Relaxed structures from a DFT study of N on O's site in amorphous In-Ga oxide (In:Ga = 1:5)

They can include metastable forms and reference structures, such as a clean host or a free molecule. Learned potentials proposed many of the starting structures, and made any amorphous part.

A periodic cell (Ga60In12NO107, charge -1), relaxed in HSE06:
180
Lattice="12.9408 0 0 0 12.9408 0 0 0 12.9408" pbc="T T T"
O 9.607 12.282 0.044
Ga 6.193 5.327 0.225
In 12.224 8.141 0.184
O 6.043 8.608 0.207
Ga 10.043 1.164 0.342
O 8.269 1.653 0.4
O 2.87 2.239 0.433
Ga 7.864 8.336 0.446
Ga 5.127 10.286 0.42
O 5.798 2.019 0.452
O 8.533 9.998 0.675
In 2.765 0.217 0.809
O 7.603 4.244 0.794
O 6.488 11.599 0.823
O 1.15 8.511 0.915
Ga 5.642 0.257 1.138
O 0.169 3.365 1.138
O 0.096 6.147 1.055
O 11.69 0.588 1.162
O 10.412 2.724 1.346
Ga 9.455 4.298 1.312
O 10.627 8.298 1.409
O 11.809 10.874 1.395
Ga 1.93 6.782 1.517
O 1.417 11.86 1.516
Ga 1.951 3.385 1.555
O 2.818 5.025 1.634
Ga 7.154 2.536 1.712
O 8.016 7.13 1.78
In 2.26 9.98 1.846
O 5.595 5.926 1.908
Ga 12.038 2.197 2.143
N 10.448 5.549 2.126
In 9.978 10.129 2.162
O 4.457 10.404 2.219
O 4.225 0.125 2.346
Ga 12.694 12.368 2.255
O 6.911 0.818 2.541
O 3.085 8.039 2.697
O 0.555 1.146 2.827
Ga 4.326 4.857 2.761
Ga 9.752 7.184 2.757
Ga 12.15 5.839 2.852
O 5.219 3.248 3.025
O 8.298 3.188 3.061
Ga 6.774 6.84 3.132
O 2.063 3.199 3.401
O 1.16 6.495 3.384
O 9.65 11.836 3.386
Ga 4.426 9.031 3.541
Ga 7.949 12.645 3.546
O 9.183 8.887 3.667
O 1.282 9.715 3.748
Ga 4.894 11.91 3.692
O 6.123 8.428 3.786
O 11.205 2.209 3.946
O 11.397 7.264 3.906
O 6.719 11.365 3.966
O 12.383 11.828 4.054
O 12.68 4.548 4.17
O 8.464 6.26 4.223
Ga 1.545 1.613 4.331
Ga 9.426 2.302 4.268
Ga 1.618 4.837 4.348
O 3.441 5.282 4.341
Ga 1.801 8.011 4.329
Ga 4.764 2.219 4.484
In 7.379 4.294 4.596
O 5.996 5.778 4.552
O 4.102 10.527 4.65
In 7.591 9.633 4.789
Ga 1.01 11.199 4.836
O 4.806 0.413 4.934
O 8.539 0.829 4.942
O 1.986 12.808 4.922
Ga 10.756 11.493 4.965
Ga 12.101 3.183 5.257
O 3.459 8.188 5.289
Ga 11.797 8.189 5.382
O 3.176 2.214 5.54
O 6.157 2.875 5.549
O 9.1 3.608 5.514
In 4.436 6.419 5.694
O 0.666 2.31 5.823
O 11.579 9.978 5.81
Ga 8.883 6.855 5.884
O 0.557 7.583 5.877
O 9.022 10.856 5.887
Ga 3.301 0.336 6.178
O 1.569 4.878 6.288
O 7.58 8.065 6.324
O 1.737 10.469 6.321
Ga 3.713 9.959 6.38
O 10.671 12.798 6.382
Ga 8.727 12.591 6.511
O 10.387 7.743 6.632
O 6.892 12.873 6.695
Ga 6.78 1.779 6.835
O 11.319 3.369 6.886
O 5.754 9.917 6.929
Ga 2.052 3.079 7.047
O 3.936 11.809 7.115
Ga 0.694 6.233 7.189
O 9.102 5.624 7.282
Ga 9.511 3.765 7.353
Ga 5.696 11.715 7.506
In 10.334 9.722 7.582
O 4.426 6.486 7.697
O 8.082 2.679 7.844
O 2.604 1.159 7.878
Ga 6.97 8.871 7.864
O 3.688 3.549 7.973
O 3.132 9.085 7.963
Ga 1.495 9.938 8.021
Ga 10.853 12.824 8.239
O 5.754 1.854 8.348
O 12.047 6.137 8.292
Ga 10.243 6.607 8.402
O 8.365 9.95 8.382
O 8.979 12.78 8.434
Ga 12.069 3.042 8.591
O 0.931 3.39 8.609
O 12.902 9.161 8.598
Ga 4.524 4.937 8.741
O 1.604 6.774 8.703
O 11.127 11.153 8.887
O 11.848 1.185 8.989
Ga 3.304 7.475 8.958
Ga 4.075 1.923 9.072
O 10.426 3.718 9.149
O 6.354 4.726 9.128
O 1.388 11.376 9.225
O 6.242 11.671 9.219
Ga 2.166 0.052 9.403
Ga 6.925 2.939 9.384
O 6.59 7.817 9.356
O 10.418 8.286 9.358
Ga 8.048 11.514 9.436
O 3.958 0.137 9.841
In 12.868 7.433 9.799
O 9.064 5.995 9.89
Ga 7.212 6.138 9.976
O 3.845 5.907 10.113
In 12.661 10.558 10.247
Ga 1.461 3.101 10.449
O 3.319 2.839 10.545
O 3.584 8.457 10.525
O 1.224 1.142 10.577
O 8.189 2.854 10.733
O 5.753 2.297 10.847
Ga 9.988 3.176 10.848
Ga 12.293 1.118 10.87
O 12.507 3.126 10.91
Ga 9.692 9.166 10.861
Ga 5.285 12.234 10.877
O 8.565 10.606 10.95
In 5.548 8.438 11.119
O 0.728 8.787 11.23
O 7.121 12.814 11.37
O 10.57 1.557 11.524
Ga 9.932 6.248 11.509
O 11.771 6.652 11.488
O 5.516 10.501 11.482
O 12.32 12.257 11.46
O 1.578 4.61 11.618
O 6.578 6.398 11.691
O 11.218 9.793 11.749
Ga 3.222 5.441 11.786
Ga 7.201 1.676 11.857
O 9.003 7.794 11.936
Ga 2.42 8.627 12.025
Ga 4.386 2.623 12.153
O 10.221 4.545 12.178
O 4.645 4.465 12.524
In 12.55 4.671 12.511
O 4.412 12.91 12.525
Ga 7.951 11.494 12.574
O 2.849 6.952 12.747
Ga 11.229 11.485 12.709
O 3.25 10.002 12.911
